Relaxed structures from a DFT study of a Ge dangling bond (backed by three O) near the interface of GeO2 on Ge(111)

They can include metastable forms and reference structures, such as a clean host or a free molecule. Learned potentials proposed many of the starting structures, and made any amorphous part.

A reaction's end (Ge119H5O64, net moment 1 μB), relaxed in HSE06:
188
Lattice="12.0419 0 0 -2.007 10.4286 0 0.332 0.7601 27.855" pbc="T T T"
Ge 4.212 0.212 0.801
Ge 6.189 3.689 0.818
Ge 4.111 7.224 0.871
Ge 11.921 0.302 0.989
Ge 2.099 3.625 0.95
Ge -0.013 7.155 0.968
Ge 10.104 3.756 1.131
Ge 8.143 0.238 1.18
Ge 8.179 7.274 1.22
Ge 0.03 9.561 1.48
Ge 4.16 2.528 1.641
Ge 2.092 6.026 1.598
Ge 6.099 6.033 1.624
Ge 0.072 2.579 1.835
Ge 4.092 9.47 1.804
Ge 8.1 2.578 1.857
Ge 10.113 6.033 1.986
Ge 8.088 9.532 2.059
Ge 4.134 2.538 4.128
Ge 2.088 6.025 4.093
Ge 6.108 6.017 4.121
Ge 0.08 9.534 4.05
Ge 4.103 9.504 4.244
Ge 0.099 2.563 4.269
Ge 8.102 2.586 4.293
Ge 10.129 6.023 4.393
Ge 8.117 9.516 4.445
Ge 4.088 4.866 4.942
Ge 2.116 1.388 4.994
Ge 2.057 8.342 4.964
Ge 6.098 1.395 5.051
Ge 10.115 1.439 5.104
Ge 0.131 4.875 5.071
Ge 8.064 4.898 5.1
Ge 6.076 8.301 5.068
Ge 10.168 8.37 5.101
Ge 4.088 4.863 7.41
Ge 2.113 1.39 7.473
Ge 6.11 1.406 7.497
Ge 10.119 1.432 7.532
Ge 0.127 4.864 7.511
Ge 8.073 4.894 7.547
Ge 2.077 8.339 7.451
Ge 6.084 8.315 7.516
Ge 10.145 8.356 7.558
Ge 4.111 0.231 8.283
Ge 12.123 0.263 8.316
Ge 2.126 3.704 8.329
Ge 6.05 3.722 8.322
Ge 10.113 3.76 8.3
Ge 0.1 7.167 8.333
Ge 4.064 7.151 8.297
Ge 6.106 10.65 8.286
Ge 8.095 7.206 8.374
Ge 10.107 3.769 10.735
Ge 2.134 10.661 10.732
Ge 6.124 10.653 10.73
Ge 2.142 3.717 10.805
Ge 6.037 3.717 10.781
Ge 4.081 7.135 10.764
Ge 0.101 7.153 10.776
Ge 10.114 10.702 10.763
Ge 8.076 7.198 10.851
Ge 8.079 2.569 11.44
Ge 0.101 9.505 11.43
Ge 0.074 2.62 11.523
Ge 4.125 9.457 11.515
Ge 10.105 6.061 11.631
Ge 8.114 9.534 11.643
Ge 4.09 2.494 11.713
Ge 2.089 6.024 11.701
Ge 6.05 6.003 11.699
Ge 8.083 2.598 13.841
Ge 0.107 9.478 13.823
Ge 4.18 9.431 13.949
Ge 0.073 2.65 13.954
Ge 10.07 6.045 14.092
Ge 8.13 9.545 14.128
Ge 4.078 2.418 14.236
Ge 6.022 5.932 14.207
Ge 2.04 6.063 14.205
Ge 1.918 1.283 14.734
Ge 6.235 1.284 14.747
Ge 10.076 1.526 14.669
Ge 8.089 4.817 14.814
Ge 10.197 8.398 14.772
Ge 2.104 8.481 14.785
Ge -0.002 4.906 14.947
Ge 6.157 8.288 14.891
Ge 3.944 4.727 15.038
O 6.857 0.773 16.344
O 9.937 2.13 16.345
H 8.245 4.645 16.321
O 1.28 1.052 16.393
O 10.619 8.586 16.51
O 2.088 9.036 16.501
O 6.429 8.282 16.668
O 3.726 4.32 16.761
O 3.988 7.184 17.308
Ge -1.291 10.113 17.333
Ge 0.213 5.277 17.387
O 1.295 6.642 17.445
O 6.269 5.614 17.703
Ge 5.641 7.239 17.821
Ge 2.445 7.873 17.758
Ge 10.177 1.481 17.928
O 9.129 10.456 17.894
Ge 6.991 1.273 17.991
O 6.32 2.878 18.037
Ge 2.909 3.865 18.213
O 1.18 4.025 18.168
O 10.873 5.822 18.306
O 3.209 2.178 18.52
O 8.608 1.188 18.621
O -0.133 9.997 18.63
O 11.038 2.701 18.822
Ge 6.808 4.36 18.786
O 8.537 4.403 18.912
O 4.077 10.547 18.89
O 8.569 7.207 19.285
Ge 9.537 5.752 19.396
O 2.461 8.39 19.411
Ge 2.461 0.958 19.523
O 3.525 4.85 19.528
O 5.824 7.787 19.459
Ge 3.094 9.857 20.122
Ge 7.356 7.94 20.303
Ge 11.77 2.536 20.399
O 6.163 4.383 20.405
O 7.674 9.638 20.381
O 1.122 1.51 20.469
O 1.745 10.861 20.56
Ge 4.512 4.602 20.933
O 0.28 4.05 21.043
O 9.981 5.612 21.062
O 10.458 1.881 21.34
O 4.029 9.581 21.549
O 0.488 6.785 21.671
Ge 7.901 10.708 21.724
O 7.226 7.124 21.846
O 3.962 3.251 21.886
Ge -0.548 5.345 21.913
O 4.542 6.019 21.932
H 8.438 3.3 22.648
O 0.241 9.547 22.608
O 9.223 9.976 22.596
O 6.412 10.818 22.606
Ge 5.884 6.65 22.855
Ge 0.827 7.933 22.926
H 8.243 3.712 23.236
Ge 3.902 9.041 23.198
O 2.51 8 23.321
O 2.073 1.843 23.414
H 8.573 0.696 23.508
Ge 3.383 2.987 23.5
O 5.26 8.057 23.663
Ge 0.041 10.624 23.969
O 6.362 5.437 24.052
O 2.773 4.466 24.198
O -0.11 7.437 24.317
Ge 9.165 9.796 24.306
O 3.97 10.344 24.362
O 4.634 2.4 24.578
O 8.752 8.14 24.561
O -1.347 10.281 24.935
O 7.977 10.89 24.96
O 1.293 10.348 25.151
Ge 4.794 0.798 25.285
O 9.942 3.107 25.767
Ge 2.916 5.079 25.819
Ge 6.158 5.494 25.795
Ge 0.405 6.766 25.822
O -0.159 5.12 25.899
O 9.2 5.777 25.902
O 2.131 6.626 25.944
Ge 8.481 7.342 26.063
O 4.508 5.545 26.293
O 6.782 7.04 26.32
Ge 10.111 1.481 26.367
Ge 10.335 4.613 26.567
O 6.813 4.283 26.888
O 5.166 0.936 26.966
O 2.355 3.985 27.049
O -0.155 7.783 27.1
O 11.649 1.332 27.179
H 4.427 8.146 27.21
O 8.707 0.994 27.271
O 8.933 8.387 27.362

A reaction's end (Ge119H5O64, net moment 1 μB), relaxed in HSE06:
188
Lattice="12.0419 0 0 -2.007 10.4286 0 0.332 0.7601 27.855" pbc="T T T"
Ge 4.21 0.208 0.806
Ge 6.193 3.692 0.817
Ge 2.103 3.624 0.948
Ge 4.113 7.224 0.873
Ge 11.916 0.305 0.989
Ge -0.007 7.156 0.982
Ge 10.1 3.76 1.146
Ge 8.138 0.237 1.189
Ge 8.18 7.278 1.219
Ge 0.027 9.563 1.486
Ge 4.163 2.528 1.639
Ge 2.097 6.024 1.603
Ge 6.102 6.035 1.625
Ge 0.073 2.582 1.834
Ge 4.089 9.468 1.81
Ge 8.097 2.579 1.864
Ge 10.112 6.039 1.994
Ge 8.086 9.533 2.062
Ge 4.135 2.538 4.128
Ge 2.089 6.024 4.097
Ge 6.109 6.018 4.122
Ge 0.079 9.535 4.055
Ge 4.102 9.502 4.25
Ge 0.099 2.564 4.269
Ge 8.1 2.586 4.298
Ge 10.128 6.026 4.399
Ge 8.117 9.516 4.448
Ge 4.09 4.865 4.943
Ge 2.117 1.39 4.996
Ge 2.055 8.341 4.967
Ge 6.097 1.395 5.054
Ge 10.116 1.44 5.105
Ge 0.131 4.875 5.072
Ge 8.064 4.899 5.103
Ge 6.076 8.3 5.071
Ge 10.168 8.372 5.106
Ge 4.088 4.863 7.411
Ge 2.113 1.391 7.474
Ge 6.109 1.406 7.5
Ge 10.118 1.433 7.533
Ge 0.126 4.864 7.513
Ge 8.072 4.894 7.549
Ge 2.076 8.339 7.453
Ge 6.084 8.314 7.518
Ge 10.144 8.357 7.562
Ge 4.11 0.231 8.285
Ge 12.122 0.264 8.317
Ge 2.125 3.705 8.33
Ge 6.048 3.722 8.324
Ge 10.112 3.761 8.301
Ge 0.1 7.167 8.336
Ge 4.063 7.151 8.299
Ge 6.106 10.65 8.285
Ge 8.094 7.206 8.376
Ge 10.105 3.768 10.735
Ge 2.132 10.662 10.733
Ge 6.122 10.653 10.729
Ge 2.14 3.718 10.806
Ge 6.034 3.718 10.781
Ge 4.079 7.135 10.766
Ge 0.1 7.153 10.778
Ge 10.114 10.703 10.764
Ge 8.076 7.197 10.851
Ge 8.075 2.569 11.437
Ge 0.1 9.505 11.431
Ge 0.073 2.621 11.524
Ge 4.124 9.457 11.515
Ge 10.104 6.061 11.631
Ge 8.113 9.534 11.64
Ge 4.087 2.494 11.714
Ge 2.088 6.024 11.705
Ge 6.049 6.004 11.7
Ge 8.078 2.597 13.838
Ge 0.105 9.478 13.824
Ge 4.179 9.433 13.949
Ge 0.071 2.65 13.955
Ge 10.069 6.044 14.092
Ge 8.129 9.543 14.123
Ge 4.076 2.419 14.237
Ge 6.021 5.933 14.207
Ge 2.037 6.063 14.209
Ge 1.915 1.282 14.735
Ge 6.231 1.284 14.75
Ge 10.072 1.523 14.659
Ge 8.088 4.815 14.811
Ge 10.195 8.397 14.771
Ge 2.103 8.483 14.785
Ge 6.157 8.29 14.889
Ge 3.945 4.728 15.037
Ge -0.005 4.905 14.953
O 6.848 0.773 16.349
O 9.918 2.123 16.334
H 8.245 4.64 16.317
O 1.271 1.051 16.392
O 10.614 8.584 16.509
O 2.09 9.043 16.499
O 6.433 8.291 16.665
O 3.74 4.323 16.762
O 3.993 7.192 17.306
Ge -1.3 10.112 17.332
Ge 0.221 5.28 17.393
O 1.31 6.641 17.419
O 6.274 5.622 17.691
Ge 5.646 7.246 17.818
Ge 2.449 7.877 17.754
Ge 10.171 1.483 17.918
O 9.119 10.454 17.889
Ge 6.988 1.278 17.993
O 6.322 2.886 18.035
Ge 2.922 3.862 18.21
O 1.195 4.031 18.169
O 10.902 5.848 18.332
O 3.214 2.171 18.507
O 8.606 1.2 18.622
O -0.143 9.997 18.63
O 11.049 2.709 18.786
Ge 6.821 4.37 18.772
O 8.551 4.423 18.878
O 4.076 10.557 18.901
O 8.579 7.227 19.285
Ge 9.543 5.768 19.39
O 2.459 8.392 19.408
Ge 2.458 0.96 19.515
O 3.546 4.838 19.529
O 5.829 7.786 19.458
Ge 3.088 9.858 20.125
Ge 7.359 7.951 20.302
Ge 11.768 2.553 20.37
O 6.192 4.399 20.398
O 7.655 9.652 20.381
O 1.122 1.53 20.455
O 1.735 10.86 20.559
Ge 4.54 4.599 20.929
O 0.258 4.065 21.018
O 9.953 5.601 21.06
O 10.444 1.899 21.296
O 4.02 9.579 21.552
O 0.446 6.746 21.7
Ge 7.884 10.737 21.713
O 7.237 7.133 21.846
O 4.015 3.243 21.889
Ge -0.585 5.322 21.899
O 4.557 6.016 21.928
O 0.233 9.519 22.602
O 9.205 10.006 22.59
O 6.402 10.872 22.604
Ge 5.897 6.648 22.852
Ge 0.814 7.905 22.93
Ge 3.892 9.021 23.196
H 11.177 4.963 23.335
O 2.505 7.971 23.299
O 2.122 1.818 23.374
H 8.58 0.706 23.517
Ge 3.418 2.972 23.494
O 5.261 8.05 23.658
H 11.708 2.647 23.83
O 6.385 5.432 24.043
Ge 0.05 10.609 23.955
O 2.783 4.441 24.196
O -0.106 7.447 24.345
Ge 9.159 9.82 24.298
O 3.964 10.315 24.369
O 4.655 2.385 24.589
O 8.757 8.161 24.556
O -1.35 10.308 24.919
O 7.963 10.898 24.967
O 1.291 10.334 25.149
Ge 4.795 0.779 25.29
O 9.911 3.118 25.791
Ge 2.93 5.065 25.812
Ge 6.176 5.492 25.786
Ge 0.415 6.76 25.838
O -0.159 5.115 25.925
O 9.215 5.796 25.894
O 2.141 6.61 25.938
Ge 8.486 7.358 26.056
O 4.523 5.535 26.277
O 6.789 7.043 26.309
Ge 10.096 1.487 26.377
Ge 10.324 4.624 26.586
O 6.832 4.289 26.889
O 5.163 0.916 26.971
O 2.369 3.977 27.048
O -0.139 7.782 27.113
O 11.639 1.339 27.181
H 4.429 8.144 27.211
O 8.697 0.988 27.279
O 8.936 8.396 27.362

A reaction's end (Ge119H3O64, net moment 1 μB), relaxed in HSE06:
186
Lattice="12.0419 0 0 -2.007 10.4286 0 0.332 0.7601 27.855" pbc="T T T"
Ge 4.21 0.208 0.802
Ge 6.189 3.685 0.816
Ge 4.111 7.22 0.869
Ge 11.919 0.299 0.989
Ge 2.1 3.622 0.95
Ge -0.013 7.152 0.967
Ge 10.103 3.75 1.128
Ge 8.141 0.236 1.183
Ge 8.179 7.27 1.218
Ge 0.029 9.557 1.481
Ge 4.16 2.525 1.641
Ge 2.092 6.022 1.598
Ge 6.099 6.029 1.622
Ge 0.071 2.576 1.834
Ge 4.091 9.466 1.803
Ge 8.098 2.576 1.859
Ge 10.112 6.028 1.984
Ge 8.086 9.527 2.057
Ge 4.133 2.535 4.129
Ge 2.087 6.023 4.093
Ge 6.107 6.014 4.12
Ge 0.079 9.531 4.051
Ge 4.101 9.501 4.244
Ge 0.098 2.561 4.268
Ge 8.101 2.584 4.294
Ge 10.128 6.02 4.391
Ge 8.116 9.512 4.444
Ge 4.088 4.863 4.942
Ge 2.116 1.385 4.994
Ge 2.055 8.339 4.964
Ge 6.097 1.392 5.051
Ge 10.115 1.436 5.104
Ge 0.13 4.872 5.071
Ge 8.063 4.896 5.1
Ge 6.075 8.297 5.068
Ge 10.167 8.367 5.1
Ge 4.087 4.861 7.411
Ge 2.112 1.388 7.473
Ge 6.109 1.403 7.498
Ge 10.118 1.43 7.532
Ge 0.125 4.862 7.512
Ge 8.072 4.892 7.547
Ge 2.076 8.337 7.451
Ge 6.083 8.312 7.516
Ge 10.143 8.354 7.558
Ge 4.11 0.229 8.284
Ge 12.122 0.26 8.316
Ge 2.124 3.702 8.329
Ge 6.049 3.72 8.323
Ge 10.112 3.758 8.3
Ge 4.063 7.149 8.299
Ge 0.099 7.165 8.334
Ge 6.105 10.648 8.286
Ge 8.094 7.204 8.375
Ge 10.105 3.767 10.735
Ge 2.132 10.66 10.733
Ge 6.122 10.651 10.73
Ge 2.14 3.716 10.806
Ge 6.035 3.715 10.781
Ge 4.078 7.133 10.766
Ge 0.099 7.152 10.777
Ge 10.113 10.701 10.764
Ge 8.075 7.196 10.852
Ge 8.077 2.567 11.44
Ge 0.099 9.504 11.432
Ge 0.073 2.619 11.525
Ge 4.124 9.455 11.517
Ge 10.104 6.06 11.631
Ge 8.113 9.533 11.644
Ge 4.088 2.492 11.714
Ge 2.086 6.022 11.705
Ge 6.048 6.001 11.701
Ge 8.081 2.597 13.842
Ge 0.105 9.477 13.825
Ge 0.071 2.65 13.956
Ge 4.178 9.431 13.951
Ge 10.067 6.045 14.092
Ge 8.128 9.543 14.128
Ge 4.076 2.418 14.237
Ge 6.02 5.931 14.209
Ge 2.035 6.062 14.209
Ge 1.915 1.282 14.737
Ge 6.232 1.284 14.749
Ge 10.074 1.524 14.669
Ge 8.088 4.816 14.814
Ge 10.195 8.398 14.774
Ge 2.102 8.481 14.788
Ge 6.155 8.287 14.892
Ge 3.942 4.726 15.04
Ge -0.007 4.906 14.954
O 6.853 0.775 16.347
O 9.937 2.127 16.346
H 8.246 4.643 16.32
O 1.275 1.05 16.395
O 10.616 8.584 16.512
O 2.087 9.038 16.503
O 6.429 8.282 16.669
O 3.727 4.318 16.763
O 3.988 7.186 17.311
Ge -1.294 10.111 17.336
Ge 0.21 5.28 17.397
O 1.298 6.641 17.44
O 6.267 5.616 17.708
Ge 5.64 7.241 17.825
Ge 2.444 7.874 17.76
Ge 10.175 1.479 17.93
O 9.126 10.453 17.898
Ge 6.989 1.274 17.993
O 6.321 2.881 18.041
Ge 2.909 3.865 18.215
O 1.181 4.026 18.171
O 10.885 5.83 18.335
O 3.207 2.177 18.523
O 8.606 1.19 18.622
O -0.134 9.996 18.632
O 11.037 2.699 18.822
Ge 6.809 4.363 18.79
O 8.538 4.414 18.91
O 4.075 10.55 18.894
O 8.579 7.221 19.301
Ge 9.537 5.758 19.41
O 2.459 8.391 19.413
Ge 2.458 0.957 19.525
O 3.53 4.85 19.528
O 5.826 7.789 19.461
Ge 3.093 9.858 20.125
Ge 7.354 7.95 20.309
Ge 11.767 2.538 20.401
O 6.166 4.382 20.411
O 7.653 9.652 20.39
O 1.117 1.508 20.47
O 1.741 10.859 20.564
Ge 4.514 4.601 20.934
O 0.282 4.052 21.041
O 9.97 5.597 21.079
O 10.455 1.892 21.347
O 4.028 9.581 21.551
O 0.48 6.784 21.671
Ge 7.885 10.725 21.731
O 7.226 7.128 21.849
O 3.961 3.249 21.885
Ge -0.549 5.34 21.918
O 4.543 6.019 21.934
O 0.235 9.543 22.609
O 9.206 9.98 22.596
O 6.4 10.852 22.619
Ge 5.886 6.648 22.857
Ge 0.824 7.93 22.926
Ge 3.901 9.037 23.2
O 2.508 7.996 23.317
O 2.07 1.84 23.411
H 8.577 0.696 23.53
Ge 3.381 2.984 23.498
O 5.261 8.055 23.664
O 6.369 5.429 24.045
Ge 0.036 10.622 23.968
O 2.77 4.461 24.198
O -0.11 7.432 24.319
Ge 9.159 9.793 24.305
O 3.967 10.337 24.367
O 4.633 2.395 24.576
O 8.753 8.135 24.558
O -1.354 10.283 24.932
O 7.968 10.88 24.968
O 1.287 10.345 25.151
Ge 4.79 0.794 25.286
O 9.945 3.102 25.756
Ge 2.919 5.074 25.817
Ge 6.164 5.483 25.789
Ge 0.408 6.761 25.822
O -0.155 5.114 25.902
O 9.205 5.773 25.898
O 2.134 6.621 25.943
Ge 8.482 7.337 26.06
O 4.513 5.538 26.284
O 6.785 7.03 26.316
Ge 10.107 1.479 26.368
Ge 10.335 4.607 26.563
O 6.817 4.275 26.887
O 5.162 0.935 26.966
O 2.359 3.98 27.049
O -0.152 7.779 27.099
O 11.646 1.331 27.18
H 4.428 8.141 27.208
O 8.701 1.002 27.273
O 8.932 8.383 27.359
